Relaxed structures: amorphous SiO2/HfO2 with an oxide layer of 75% Mg and 25% In

Each slab has the added oxide between SiO2 below and HfO2 above. Learned potentials melted, quenched and relaxed it. DFT then relaxed only its middle, for up to 12 steps.

A slab (Hf24In2Mg6O105Si24), relaxed in r2SCAN:
161
Lattice="10.5 0 0 0 10.5 0 0 0 28" pbc="T T F"
O 7.79 6.24 5.199
O 10.41 6.859 5.189
O 4.939 6.402 5.251
O 6.233 4.165 5.424
O 9.533 4.225 5.529
O 2.525 7.428 5.574
O 0.733 9.463 5.56
O 2.498 0.951 5.739
O 10.414 1.648 5.846
O 7.831 2.153 5.821
Si 6.339 5.727 5.754
Si 9.263 5.832 5.782
Si 0.988 7.881 5.909
O 5.089 1.95 5.983
Si 1.001 0.464 6.187
Si 6.422 2.822 6.292
Si 9.294 2.764 6.255
Si 3.802 6.824 6.366
Si 3.625 1.691 6.651
O 2.949 3.075 7.137
O 4.55 7.909 7.331
O 3.467 5.588 7.399
O 6.349 5.993 7.361
O 9.305 6.053 7.406
O 0.857 7.606 7.512
O 1.061 4.887 7.749
O 0.977 0.293 7.793
O 7.126 8.416 7.836
O 3.947 0.714 7.884
O 9.174 3.035 7.879
O 6.599 3.22 7.879
Si 2.572 4.368 8.012
Si 0.24 6.236 8.142
Si 5.906 7.375 8.066
O 9.079 9.995 8.524
O 6.504 0.295 8.629
Si 7.905 3.385 8.856
Si 7.565 9.588 8.855
Si 0.046 10.415 9.098
Si 4.979 0.604 9.152
Mg 2.65 8.788 9.338
O 3.06 4.115 9.514
O 7.681 4.833 9.542
O 5.871 6.915 9.608
O 0.11 6.376 9.72
O 0.925 9.343 9.912
O 0.021 1.226 10.018
O 4.554 1.909 10.029
O 4.386 9.8 9.986
O 7.951 2.337 10.081
Si 6.943 5.975 10.418
O 7.474 9.211 10.359
Si 3.462 2.989 10.64
O 8.268 6.773 10.977
O 2.026 2.457 11.132
O 2.984 8.136 11.132
Si 9.884 6.433 11.169
Si 0.593 1.718 11.461
Si 4.222 9.086 11.555
Si 8.172 2.385 11.701
O 6.039 5.617 11.695
O 4.307 3.667 11.822
O 9.784 2.589 11.961
O 0.011 7.678 12.007
Mg 7.489 8.387 12.035
Mg 1.421 9.235 12.004
O 10.093 5.173 12.084
O 7.036 3.415 12.198
O 5.57 8.584 12.232
O 0.923 0.599 12.546
O 7.679 1.036 12.453
Si 5.682 4.234 12.473
O 3.597 10.057 12.729
O 9.078 9.455 12.838
Si 9.906 8.061 13.536
Si 8.256 0.096 13.63
O 8.37 7.437 13.773
O 1.812 4.311 13.961
O 5.359 4.394 14.044
Hf 10.453 4.824 14.038
O 0.691 8.969 14.099
O 8.789 3.7 14.189
In 5.002 9.529 14.204
O 0.076 6.761 14.546
O 7.056 9.925 14.485
Mg 0.782 0.408 14.611
O 9.266 0.813 14.641
O 5.687 7.631 14.861
In 3.416 4.945 14.982
O 3.016 7.102 15.11
Mg 6.588 4.571 15.635
Hf 7.587 7.82 15.639
O 0.733 2.071 15.722
Hf 9.146 2.53 15.682
Hf 1.33 7.85 15.866
O 7.907 5.939 16.176
O 4.569 9.985 16.213
O 10.136 4.351 16.256
O 1.643 9.812 16.291
O 4.936 5.412 16.436
O 9.117 8.926 16.373
O 7.364 2.946 16.529
Hf 4.627 7.332 16.546
O 2.276 4.576 16.868
O 6.268 8.297 17.301
Hf 0.998 3.088 17.392
O 0.448 6.846 17.402
O 2.899 7.591 17.655
O 9.53 2.224 17.81
Hf 9.196 5.585 17.775
Hf 5.632 10.204 17.894
O 2.476 1.786 18.012
O 5.739 1.726 18.132
Hf 2.187 10.319 18.097
Hf 9.11 9.023 18.362
Hf 7.659 2.519 18.482
Hf 2.174 5.857 18.457
O 8.47 7.223 18.459
Mg 4.178 2.826 18.666
O 7.722 4.45 18.793
O 7.582 10.304 18.76
O 0.456 4.684 18.854
O 0.411 9.877 18.878
O 3.972 9.961 18.916
O 3.75 4.729 18.988
O 2.168 3.275 20.574
O 5.665 3.274 20.574
O 9.166 3.274 20.575
O 2.164 8.525 20.575
O 5.667 8.525 20.577
O 9.166 8.525 20.577
O 2.168 0.55 20.77
O 5.669 0.549 20.769
O 9.166 0.549 20.774
O 2.17 5.8 20.767
O 5.666 5.799 20.77
O 9.167 5.798 20.773
Hf 0.418 4.686 21.058
Hf 3.917 4.685 21.059
Hf 7.416 4.686 21.059
Hf 0.417 9.935 21.061
Hf 3.917 9.937 21.059
Hf 7.417 9.935 21.064
Hf 2.168 2.022 22.157
Hf 5.668 2.02 22.157
Hf 9.167 2.021 22.159
Hf 2.169 7.27 22.157
Hf 5.667 7.27 22.16
Hf 9.168 7.27 22.16
O 0.418 3.312 22.528
O 3.917 3.314 22.53
O 7.413 3.313 22.529
O 0.417 8.56 22.532
O 3.913 8.564 22.529
O 7.416 8.563 22.535
O 0.418 0.873 22.584
O 3.918 0.874 22.584
O 7.416 0.873 22.588
O 0.42 6.121 22.583
O 3.918 6.123 22.586
O 7.415 6.124 22.584

A slab (Hf24In2Mg6O105Si24), relaxed in r2SCAN:
161
Lattice="10.5 0 0 0 10.5 0 0 0 28" pbc="T T F"
O 8.519 3.264 5.331
O 7.074 5.351 5.26
O 4.987 6.878 5.42
O 9.658 9.838 5.452
O 0.181 1.954 5.599
O 0.359 4.674 5.612
O 10.15 7.222 5.623
O 5.812 2.971 5.698
O 3.707 4.437 5.735
O 2.232 6.563 5.69
O 7.643 7.976 5.701
Si 7.146 3.866 5.928
Si 6.57 6.749 5.91
Si 9.993 3.36 6.022
Si 3.713 6.039 6.083
Si 9.18 8.419 6.127
Si 0.732 6.16 6.191
Si 0.029 0.477 6.251
O 3.584 1.677 6.343
Si 4.358 3.107 6.432
O 1.559 10.446 6.459
Si 2.772 0.63 7.302
O 6.54 6.491 7.499
O 9.819 3.483 7.634
O 7.267 3.893 7.553
O 9.779 0.637 7.695
O 3.912 6.239 7.687
O 9.44 8.628 7.746
O 0.684 6.24 7.821
O 3.672 9.899 7.903
O 4.418 3.445 8.002
O 2.139 1.494 8.53
Si 8.556 4.02 8.508
Si 5.299 6.483 8.511
O 8.817 5.601 8.831
Si 9.726 9.904 8.772
Si 10.379 6.043 9.221
O 5.155 7.983 9.169
Si 4.271 9.397 9.329
Si 4.71 3.814 9.536
O 5.405 5.308 9.618
O 0.674 10.041 9.589
O 8.552 9.966 9.798
O 5.261 0.049 9.932
Si 1.296 1.08 9.851
O 8.426 3.176 9.88
O 0.748 4.826 9.978
O 5.633 2.667 10.202
O 0.253 2.202 10.315
O 3.284 3.883 10.296
O 10.377 7.19 10.344
O 3.249 8.984 10.467
O 2.571 6.521 10.619
Si 2.2 4.98 10.753
Mg 1.427 8.348 10.843
O 2.316 0.869 11.029
Si 5.491 1.269 11.006
Si 9.478 2.848 11.071
Mg 7.376 9.265 11.066
Mg 4.208 7.405 11.191
O 6.252 7.817 11.686
O 6.799 0.68 11.762
O 9.571 4.21 12.012
O 7.214 5.315 12.036
O 4.454 1.521 12.195
O 9.046 1.783 12.18
Mg 0.341 6.158 12.22
O 1.833 4.757 12.356
Si 2.917 1.122 12.497
O 4.61 6.046 12.507
Si 6.185 6.467 12.591
O 8.572 9.756 12.745
O 0.939 8 12.818
Si 8.011 0.785 12.883
Si 8.444 4.902 13.015
O 2.074 2.28 13.191
O 2.849 10.247 13.28
O 9.237 6.31 13.381
Si 2.05 3.799 13.753
Hf 9.55 8.36 13.82
O 6.392 6.573 14.183
O 7.575 1.249 14.329
O 7.901 4.181 14.349
O 3.491 4.089 14.443
O 0.76 4.099 14.621
In 4.398 5.945 14.7
Hf 2.171 9.081 14.672
O 3.622 7.808 15.058
O 8.228 8.179 15.195
O 0.272 9.004 15.159
Mg 7.817 6.22 15.471
Hf 7.498 2.655 15.74
O 5.515 2.265 16.224
O 5.391 5.001 16.331
O 2.442 10.264 16.288
O 9.403 2.573 16.357
O 9.396 5.33 16.418
O 2.177 2.469 16.471
O 2.359 5.031 16.644
Hf 0.499 3.857 16.669
O 5.826 9.873 16.747
O 9.167 10.411 16.705
Hf 3.899 3.492 16.768
Hf 7.738 9.037 17.022
In 3.936 8.902 17.056
Mg 0.309 9.099 17.168
O 7.12 7.031 17.257
O 1.825 7.864 17.304
O 7.437 2.096 17.798
O 9.357 8.036 17.889
Hf 5.712 0.976 18.071
Hf 2.19 1.113 18.08
Hf 9.325 1.262 18.138
O 4.28 7.225 18.121
Hf 5.745 5.862 18.168
Hf 9.102 6.143 18.192
Hf 2.383 6.25 18.189
O 3.997 2.164 18.283
O 0.521 2.43 18.303
O 0.481 5.22 18.532
O 4.013 4.755 18.616
O 0.562 10.377 18.619
O 7.505 4.938 18.708
O 3.91 10.236 18.663
O 7.46 10.211 18.712
O 2.243 0.921 20.304
O 5.748 0.918 20.303
O 9.246 0.921 20.307
O 2.243 6.172 20.305
O 5.748 6.168 20.301
O 9.249 6.169 20.301
O 2.247 3.642 20.5
O 5.746 3.64 20.494
O 9.247 3.641 20.503
O 2.245 8.893 20.503
O 5.747 8.89 20.497
O 9.245 8.892 20.497
Hf 0.497 4.757 20.789
Hf 3.997 4.756 20.785
Hf 7.497 4.755 20.784
Hf 0.494 10.008 20.789
Hf 3.997 10.005 20.786
Hf 7.496 10.007 20.788
Hf 2.246 2.169 21.889
Hf 5.746 2.17 21.887
Hf 9.246 2.17 21.893
Hf 2.245 7.42 21.891
Hf 5.747 7.418 21.887
Hf 9.245 7.419 21.887
O 0.496 0.875 22.264
O 3.996 0.873 22.258
O 7.497 0.875 22.263
O 0.497 3.318 22.317
O 3.997 3.315 22.312
O 7.492 3.317 22.314
O 0.494 6.125 22.264
O 3.998 6.122 22.259
O 7.497 6.124 22.257
O 0.493 8.567 22.315
O 3.997 8.564 22.313
O 7.495 8.566 22.314

A slab (Hf24In2Mg6O105Si24), relaxed in r2SCAN:
161
Lattice="10.5 0 0 0 10.5 0 0 0 28" pbc="T T F"
O 1.726 0.815 5.255
O 8.563 4.352 5.308
O 8.873 7.211 5.388
O 9.904 9.843 5.376
O 4.494 1.259 5.453
O 7.326 1.817 5.578
O 9.898 2.016 5.613
O 2.766 3.223 5.636
Si 0.227 0.651 5.917
Si 2.967 1.622 5.947
O 5.592 3.574 5.86
O 6.58 5.995 5.917
Si 8.563 2.838 5.994
Si 8.208 5.837 5.964
Si 5.797 2.002 6.121
O 1.761 5.754 6.14
Si 9.53 8.482 6.203
Si 2.728 4.519 6.589
Si 5.654 4.928 6.725
O 0.451 7.987 6.757
O 4.114 5.325 6.851
Si 1.43 6.865 7.291
O 8.553 8.902 7.416
O 0.432 0.506 7.532
O 2.876 1.287 7.541
O 8.64 5.703 7.535
O 8.455 3.114 7.607
O 5.712 1.647 7.692
O 2.737 7.598 7.922
O 2.188 3.916 8.005
O 6.353 4.644 8.171
Si 7.969 4.474 8.382
Si 1.719 0.686 8.516
O 0.811 6.047 8.543
O 6.681 10.021 8.834
Si 8.082 9.222 8.914
Si 5.988 0.94 9.082
O 2.31 9.85 9.139
Si 1.721 4.868 9.21
Si 3.132 8.497 9.187
O 4.742 8.542 9.204
O 7.326 7.801 9.53
O 1.175 1.543 9.734
O 3.108 5.369 9.845
O 8.366 4.465 9.946
O 9.091 9.861 9.942
O 4.62 0.971 10.055
O 6.785 1.867 10.209
Si 5.877 7.975 10.223
O 0.956 4.038 10.329
O 2.755 7.834 10.619
O 5.154 6.548 10.786
Si 0.76 2.549 10.886
Si 3.449 6.428 11.002
Si 5.45 1.795 11.216
O 9.637 2.453 11.232
Si 8.869 3.983 11.462
O 6.005 8.896 11.543
Mg 9.275 0.205 11.652
Mg 5.801 4.944 11.878
O 5.002 3.135 11.969
O 1.661 2.168 12.173
O 9.864 4.933 12.231
O 7.471 3.81 12.312
O 3.007 5.953 12.422
O 5.82 0.816 12.492
Si 6.415 9.773 12.837
O 7.992 9.999 13.008
O 10.438 0.485 13.298
Mg 0.842 4.836 13.501
O 5.545 6.106 13.478
Si 1.011 1.662 13.615
In 6.453 2.645 13.831
O 0.269 2.994 14.125
Mg 3.49 6.676 14.139
O 8.125 6.966 14.239
O 5.655 9.283 14.165
Si 6.723 6.161 14.531
Mg 9.021 0.065 14.659
O 2.142 1.202 14.718
O 2.264 5.281 14.857
O 2.9 8.525 14.876
In 4.004 10.424 14.87
O 7.992 1.813 15.038
O 7.134 4.635 15.001
O 5.287 1.572 15.155
O 10.129 5.352 15.235
O 10.469 7.98 15.213
Mg 9.243 3.458 15.254
Si 9.396 6.79 15.281
O 6.128 6.748 15.983
Hf 1.526 8.683 16.336
O 8.209 9.964 16.475
O 0.312 10.442 16.472
Hf 1.591 4.839 16.61
O 0.343 3.154 16.724
O 8.57 6.844 16.742
Hf 6.688 1.519 16.824
O 2.906 3.234 16.764
O 2.974 10.335 16.8
O 5.702 10.186 16.89
Hf 1.6 1.522 16.959
O 5.742 3.313 16.995
O 8.253 3.439 17.016
O 2.237 6.835 16.982
Hf 6.792 8.507 16.977
Hf 6.807 4.957 17.128
O 10.483 5.174 18.148
O 5.053 5.309 18.147
O 5.121 8.217 18.128
O 10.497 8.445 18.077
Hf 9.429 10.249 18.105
Hf 4.144 3.307 18.319
O 5.094 1.5 18.421
O 10.474 1.455 18.431
Hf 9.606 3.274 18.415
Hf 3.659 6.801 18.405
Hf 4.212 10.185 18.402
O 7.912 1.324 18.579
Hf 9.507 6.818 18.598
O 2.62 1.546 18.733
O 2.625 4.958 18.724
O 7.902 8.511 18.692
O 7.926 5.213 18.796
O 2.707 8.629 18.784
O 0.824 3.282 20.331
O 6.074 3.283 20.337
O 0.822 6.784 20.332
O 6.071 6.785 20.337
O 0.821 10.282 20.332
O 6.07 10.283 20.338
O 3.353 3.283 20.531
O 8.601 3.284 20.534
O 3.35 6.783 20.531
O 8.599 6.786 20.535
O 3.349 10.284 20.532
O 8.599 10.284 20.535
Hf 2.238 1.534 20.815
Hf 7.488 1.534 20.823
Hf 2.24 5.032 20.816
Hf 7.489 5.034 20.821
Hf 2.237 8.533 20.816
Hf 7.486 8.535 20.824
Hf 4.824 3.282 21.921
Hf 10.076 3.283 21.919
Hf 4.822 6.782 21.922
Hf 10.075 6.784 21.919
Hf 4.821 10.283 21.922
Hf 10.075 10.283 21.919
O 0.87 1.534 22.287
O 3.677 1.534 22.344
O 6.119 1.533 22.294
O 8.929 1.534 22.348
O 0.871 5.031 22.287
O 3.678 5.033 22.345
O 6.119 5.033 22.291
O 8.931 5.036 22.347
O 0.87 8.534 22.29
O 3.677 8.533 22.343
O 6.118 8.533 22.297
O 8.93 8.535 22.348

A slab (Hf24In2Mg6O105Si24), relaxed in r2SCAN:
161
Lattice="10.5 0 0 0 10.5 0 0 0 28" pbc="T T F"
O 9.453 1.031 5.212
O 2.692 1.472 5.224
O 0.976 9.902 5.204
O 3.265 4.152 5.447
O 9.105 8.671 5.41
O 3.424 9.337 5.397
O 4.354 6.725 5.47
O 8.498 3.562 5.593
Si 9.963 10.041 5.723
O 0.69 3.065 5.842
Si 2.359 10.477 5.819
O 5.934 4.643 5.882
O 8.193 6.123 5.937
Si 9.647 2.476 6.007
Si 2.338 2.895 5.974
Si 4.397 5.188 6.085
Si 4.208 8.184 6.217
Si 7.524 4.675 6.322
Si 8.807 7.499 6.544
O 5.645 8.907 6.495
O 9.979 10.101 7.345
O 10.143 7.243 7.407
O 2.252 0.192 7.451
O 2.799 2.696 7.531
O 9.347 2.107 7.57
O 3.351 7.867 7.57
O 7.481 0.161 7.697
O 3.961 5.355 7.653
O 7.769 8.031 7.651
Si 6.704 9.219 7.68
O 7.533 4.379 7.908
Si 9.003 0.622 8.127
Si 2.952 1.328 8.396
Si 3.072 6.487 8.405
O 1.5 6.109 8.539
O 4.458 0.77 8.659
O 9.855 4.833 8.781
Si 10.443 6.346 8.758
O 5.96 9.241 9.14
Si 8.336 4.546 9.327
O 9.065 0.714 9.7
Si 5.378 0.096 9.799
O 2.167 1.619 9.778
O 3.688 6.492 9.897
O 6.451 1.234 10.182
O 8.2 3.178 10.242
O 8.001 5.871 10.192
O 10.171 7.004 10.263
Si 7.977 1.604 10.539
O 3.052 3.962 10.791
Si 2.214 2.618 11.068
O 4.548 10.206 11.127
Si 3.436 5.544 11.222
Si 8.791 6.847 11.394
O 8.192 8.478 11.426
O 10.492 9.787 11.494
O 0.713 2.972 11.605
Mg 1.169 7.895 11.614
O 8.25 0.821 11.965
O 2.226 6.243 12.006
Si 8.935 9.793 11.98
O 2.904 1.546 12.182
O 4.662 5.473 12.244
Si 3.528 0.035 12.328
O 2.402 9.365 12.525
O 7.874 6.165 12.601
O 10.158 7.022 12.588
Mg 5.955 6.661 13.058
Si 0.226 3.293 13.155
In 0.727 0.101 13.253
O 9.162 3.073 13.457
O 0.731 4.775 13.614
O 9.221 9.822 13.614
O 4.127 0.108 13.824
Mg 3.272 5.543 13.913
Si 0.307 6.337 13.925
O 0.985 2.102 13.967
O 3.24 3.63 14.322
O 4.255 7.233 14.351
O 1.52 7.272 14.494
O 6.865 3.861 14.588
Mg 8.03 5.653 14.557
O 6.897 7.329 14.709
Hf 3.02 1.857 14.814
Hf 3.167 8.836 14.779
Hf 8.006 2.056 14.855
O 6.999 0.356 14.996
In 8.106 8.945 15.066
O 1.712 10.487 15.055
O 9.831 6.262 15.212
Si 6.323 4.114 16.143
Mg 5.541 7.257 16.226
O 4.633 9.132 16.212
O 4.371 1.539 16.257
O 9.379 1.602 16.266
O 4.958 4.983 16.349
O 9.982 8.987 16.444
O 7.458 5.247 16.531
O 1.846 2.048 16.618
O 6.92 2.558 16.617
O 2.153 8.733 16.595
O 1.989 5.429 16.725
Hf 0.902 7.132 16.807
Hf 0.596 0.216 16.948
Hf 5.862 0.201 16.896
O 7.162 8.97 16.912
Mg 0.984 3.76 17.111
O 9.707 3.768 17.783
O 4.45 7.074 17.948
O 9.793 6.969 18.008
Hf 8.517 2.049 18.125
Hf 3.617 5.176 18.093
Hf 3.362 1.9 18.184
Hf 8.663 8.747 18.215
Hf 3.432 8.785 18.217
O 4.563 3.448 18.324
Hf 8.481 5.372 18.27
O 4.501 0.098 18.405
O 9.698 0.202 18.428
O 1.932 0.148 18.505
O 7.137 0.489 18.485
O 1.906 7.339 18.635
O 2.097 3.645 18.685
O 7.398 7.149 18.723
O 7.386 3.683 18.769
O 3.193 1.933 20.293
O 8.444 1.932 20.294
O 3.193 5.427 20.291
O 8.442 5.429 20.295
O 3.191 8.932 20.288
O 8.441 8.93 20.293
O 0.665 1.936 20.489
O 5.915 1.928 20.482
O 0.663 5.431 20.486
O 5.915 5.425 20.487
O 0.663 8.932 20.488
O 5.913 8.927 20.485
Hf 1.779 0.183 20.775
Hf 7.03 0.178 20.775
Hf 1.783 3.683 20.777
Hf 7.033 3.677 20.775
Hf 1.778 7.181 20.772
Hf 7.029 7.177 20.776
Hf 4.447 1.927 21.876
Hf 9.696 1.932 21.88
Hf 4.444 5.425 21.876
Hf 9.695 5.429 21.879
Hf 4.442 8.926 21.873
Hf 9.692 8.93 21.878
O 3.149 0.178 22.248
O 3.148 7.182 22.244
O 0.341 0.182 22.3
O 5.591 0.177 22.297
O 8.399 0.181 22.25
O 0.344 3.683 22.305
O 3.152 3.681 22.252
O 5.594 3.674 22.301
O 8.401 3.681 22.252
O 0.34 7.179 22.301
O 5.589 7.175 22.3
O 8.397 7.184 22.251

A slab (Hf24In2Mg6O105Si24), relaxed in r2SCAN:
161
Lattice="10.5 0 0 0 10.5 0 0 0 28" pbc="T T F"
O 9.097 1.572 5.022
O 8.231 4.339 5.11
O 7.171 6.848 5.112
O 8.261 9.441 5.167
O 0.413 10.182 5.411
Si 9.341 0.075 5.673
Si 8.939 3.014 5.814
O 5.529 4.785 5.782
Si 7.1 5.345 5.792
Si 7.196 8.347 5.8
O 5.653 8.899 5.817
O 3.192 10.084 5.763
O 5.599 0.946 5.996
O 2.897 3.779 6.235
O 10.487 3.394 6.324
Si 4.717 10.113 6.383
Si 1.708 10.411 6.395
O 1.726 1.472 6.833
O 7.702 2.66 6.837
Si 4.393 4.19 6.841
Si 1.526 3.075 6.899
Si 6.295 1.896 7.134
O 9.164 0.213 7.29
O 7.702 8.119 7.329
O 7.541 5.536 7.352
O 5.116 2.912 7.536
O 1.435 9.415 7.651
O 4.487 10.1 7.992
O 4.138 5.215 8.073
O 6.744 0.899 8.326
Si 7.386 6.855 8.296
O 1.603 3.578 8.432
Si 8.28 0.438 8.611
O 5.848 6.997 8.794
O 8.924 1.732 9.293
Si 1.514 9.441 9.26
Si 4.909 5.8 9.405
O 8.493 6.605 9.426
O 8.223 9.701 9.641
Si 4.356 10.1 9.612
O 0.91 0.343 9.797
O 3.022 9.196 9.816
Si 0.985 3.874 9.899
O 0.603 8.271 9.887
O 9.861 3.906 10.154
O 4.069 1.008 10.338
O 5.854 4.834 10.364
O 3.811 6.448 10.374
O 5.651 9.516 10.42
O 1.518 5.266 10.499
Si 9.014 2.59 10.629
O 1.47 2.647 10.765
Si 7.217 9.424 10.875
Si 8.437 6.742 11.016
Si 0.913 1.184 11.187
O 7.575 2.981 11.25
O 7.367 7.88 11.337
Si 2.591 6.083 11.356
Si 0.449 8.18 11.513
O 9.86 1.603 11.664
Si 6.745 4.332 11.655
O 9.864 6.969 11.702
O 7.997 5.414 11.835
Si 3.611 1.467 11.864
O 1.91 7.503 11.948
O 3.798 3.013 11.987
O 2.116 0.786 12.174
O 0.036 9.532 12.201
O 7.46 10.284 12.207
O 3.065 5.566 12.8
O 4.445 0.697 13.04
Mg 5.702 9.812 13
O 6.147 4.302 13.146
O 4.848 8.061 13.228
Mg 9.244 0.108 13.251
Mg 4.181 4.083 13.464
Mg 9.104 5.609 13.622
Hf 3.098 7.463 13.876
O 0.01 6.794 14.329
O 7.967 7.174 14.407
O 10.338 1.267 14.458
O 2.346 9.128 14.469
O 8.61 4.172 14.802
O 4.85 2.829 14.871
In 6.055 7.777 14.983
O 9.519 9.312 15.002
O 5.924 9.921 14.956
Hf 4.317 0.953 15.147
Si 9.414 7.688 15.085
O 4.101 6.416 15.242
Hf 6.738 3.563 15.299
Hf 0.996 10.338 15.384
O 2.507 1.061 15.776
O 7.556 1.868 15.806
In 9.649 2.59 16.009
Mg 6.909 0.17 16.55
O 9.348 7.301 16.678
O 5.956 4.628 16.803
O 1.008 8.959 16.947
O 5.111 0.864 16.987
O 0.311 4.142 17.033
O 5.843 7.539 16.977
O 10.385 0.833 17.073
Hf 4.334 6 17.255
Mg 9.612 9.358 17.478
O 3.087 4.571 17.584
Hf 9.436 5.595 17.729
O 8.295 3.875 17.762
O 7.736 9.409 17.787
O 3.165 7.316 18.058
O 2.657 2.202 18.643
Hf 1.055 0.942 18.748
Hf 1.566 4.091 18.655
Hf 6.642 8.061 18.712
Hf 1.761 8.374 18.713
Hf 4.349 0.961 18.772
Hf 6.658 4.383 18.767
O 7.88 6.257 18.805
O 2.712 10.116 18.82
O 0.401 5.99 19.046
O 5.372 6.028 19.14
O 5.454 2.695 19.217
O 0.175 2.651 19.282
O 0.065 9.639 19.262
O 5.356 9.635 19.253
O 1.421 0.9 20.872
O 6.672 0.907 20.879
O 1.423 4.404 20.873
O 6.673 4.398 20.878
O 1.422 7.902 20.877
O 6.672 7.902 20.878
O 4.145 0.903 21.068
O 9.393 0.901 21.067
O 4.145 4.401 21.071
O 9.395 4.403 21.07
O 4.146 7.901 21.072
O 9.393 7.902 21.071
Hf 0.009 2.652 21.354
Hf 5.262 2.652 21.364
Hf 0.01 6.153 21.359
Hf 5.259 6.151 21.361
Hf 0.01 9.652 21.358
Hf 5.259 9.653 21.359
Hf 2.673 0.9 22.457
Hf 7.925 0.902 22.462
Hf 2.673 4.4 22.46
Hf 7.925 4.401 22.463
Hf 2.674 7.901 22.461
Hf 7.924 7.901 22.462
O 1.379 2.653 22.827
O 6.63 2.655 22.841
O 1.379 6.152 22.834
O 6.63 6.153 22.834
O 1.379 9.656 22.832
O 6.63 9.655 22.832
O 3.82 2.65 22.886
O 9.073 2.651 22.883
O 3.821 6.15 22.886
O 9.071 6.152 22.885
O 3.82 9.651 22.883
O 9.071 9.652 22.885

A slab (Hf24In2Mg6O105Si24), relaxed in r2SCAN:
161
Lattice="10.5 0 0 0 10.5 0 0 0 29" pbc="T T F"
O 8.393 4.509 5.491
O 8.244 7.063 5.481
O 7.973 9.884 5.566
O 0.347 5.81 5.702
O 7.394 2.097 5.833
O 5.726 4.216 5.966
O 3.001 4.612 5.995
Si 9.213 5.822 6.017
O 9.852 1.128 6.169
Si 8.248 0.815 6.342
Si 7.237 3.66 6.27
Si 8.273 8.459 6.323
O 0.649 3.451 6.413
Si 1.443 4.853 6.506
O 4.195 2.248 6.602
Si 4.308 3.884 6.689
O 9.821 8.393 6.759
Si 0.405 1.994 7.05
O 1.873 1.411 7.3
O 9.158 5.789 7.644
O 1.326 9.439 7.569
Si 3.43 1.327 7.69
O 7.431 8.527 7.738
O 3.8 10.243 7.795
O 7.784 0.582 7.896
O 7.485 3.846 7.883
O 1.698 5.361 8.036
Si 0.031 8.687 8.162
O 4.382 4.26 8.293
O 10.147 2.132 8.445
O 3.086 7.684 8.357
Si 2.68 9.255 8.417
Si 8.338 4.94 8.741
Si 7.905 9.722 8.776
Si 1.965 6.646 8.975
O 0.535 7.417 9.032
O 9.495 9.501 9.106
O 3.798 1.893 9.162
Si 4.287 3.345 9.633
O 9.402 4.171 9.676
Si 9.902 2.648 9.948
O 7.633 5.871 9.888
O 2.43 9.614 10
O 7.194 10.006 10.203
O 5.714 3.368 10.371
O 8.71 1.653 10.481
O 2.144 6.146 10.464
O 3.206 3.757 10.755
O 0.616 2.67 10.912
Si 7.781 0.628 11.261
Si 7.888 5.603 11.507
Si 2.781 5.089 11.552
Si 2.205 9.478 11.629
Si 6.431 3.144 11.801
O 7.8 3.982 11.809
Mg 0.571 6.46 11.793
O 1.143 8.286 11.946
O 6.583 1.532 11.964
O 4.119 5.869 11.956
O 9.238 6.134 12.182
O 1.395 0.209 12.323
O 6.587 6.248 12.26
O 3.735 9.301 12.271
Mg 1.316 2.161 12.522
O 8.444 10.394 12.544
O 1.64 4.969 12.621
Mg 10.237 9.46 12.79
O 5.576 3.883 13.018
Si 5.312 5.553 12.965
Si 4.37 9.48 13.764
O 4.836 0.543 14.059
In 7.078 0.206 14.24
O 9.54 8.294 14.153
O 5.802 8.745 14.212
Mg 9.426 5.79 14.282
O 1.837 2.305 14.398
O 4.84 5.956 14.454
O 10.2 3.971 14.577
O 7.467 2.192 14.679
O 7.488 5.703 14.784
O 3.18 9.1 14.767
In 3.658 1.766 15.283
Si 0.923 3.345 15.363
Hf 6.746 3.916 15.361
O 4.838 3.305 15.75
Hf 6.118 7.136 15.71
O 10.409 6.525 15.83
O 8.44 10.388 15.8
Hf 9.493 8.672 16.005
Mg 3.811 4.984 16.146
Mg 8.727 1.82 16.23
O 2.032 4.175 16.185
O 0.722 9.637 16.448
O 0.185 2.317 16.525
Hf 2.575 9.006 16.608
O 5.884 5.364 16.768
O 7.673 7.802 16.828
O 2.91 0.623 16.915
O 4.518 7.649 16.883
O 7.877 3.562 16.966
Si 0.552 6.446 17.284
O 2.072 7.067 17.279
O 5.762 0.699 17.516
Hf 1.123 1.283 18.032
O 10.113 7.57 18.016
O 3.776 4.972 18.186
O 0.43 5.066 18.207
O 8.777 1.759 18.376
Hf 9.238 3.764 18.592
Hf 6.02 4.624 18.597
O 3.241 9.248 18.574
Hf 4.212 0.593 18.736
O 7.976 5.362 18.703
Hf 8.291 7.55 18.814
Hf 7.178 0.662 18.947
O 2.85 2.228 18.855
Hf 3.703 7.246 18.855
O 8.195 9.508 19.076
Hf 2.279 4.243 19.222
O 0.58 10.36 19.187
O 5.782 2.677 19.293
O 0.563 2.823 19.355
O 5.439 6.391 19.375
O 5.559 9.926 19.71
O 2.149 6.331 19.839
O 7.434 7.04 20.527
O 9.759 7.911 20.578
O 9.18 3.936 20.711
O 4.054 4.415 20.939
O 6.685 1.034 21.048
Hf 10.479 9.945 21.013
O 4.072 1.036 21.099
O 9.392 1.138 21.076
O 6.582 4.481 21.058
O 4.121 7.885 21.063
O 1.3 4.508 21.282
Hf 0.63 6.504 21.265
Hf 5.562 2.762 21.434
Hf 0.229 2.706 21.541
Hf 5.668 6.295 21.465
O 1.372 0.849 21.606
O 1.393 8.453 21.812
Hf 5.468 9.975 21.777
Hf 8.243 7.717 22.136
O 6.267 8.244 22.266
Hf 8.154 4.409 22.46
O 9.546 6.141 22.472
Hf 8.022 1.095 22.613
Hf 2.848 4.511 22.584
O 8.982 9.616 22.575
Hf 2.947 1.232 22.745
Hf 3.088 7.858 22.721
O 6.915 2.848 22.943
O 4.195 2.832 22.975
O 4.273 6.123 22.984
O 7.117 6.083 22.962
O 1.818 6.267 23.026
O 1.717 2.841 23.147
O 9.391 2.765 23.094
O 3.649 9.813 23.17
O 6.405 0.152 23.352
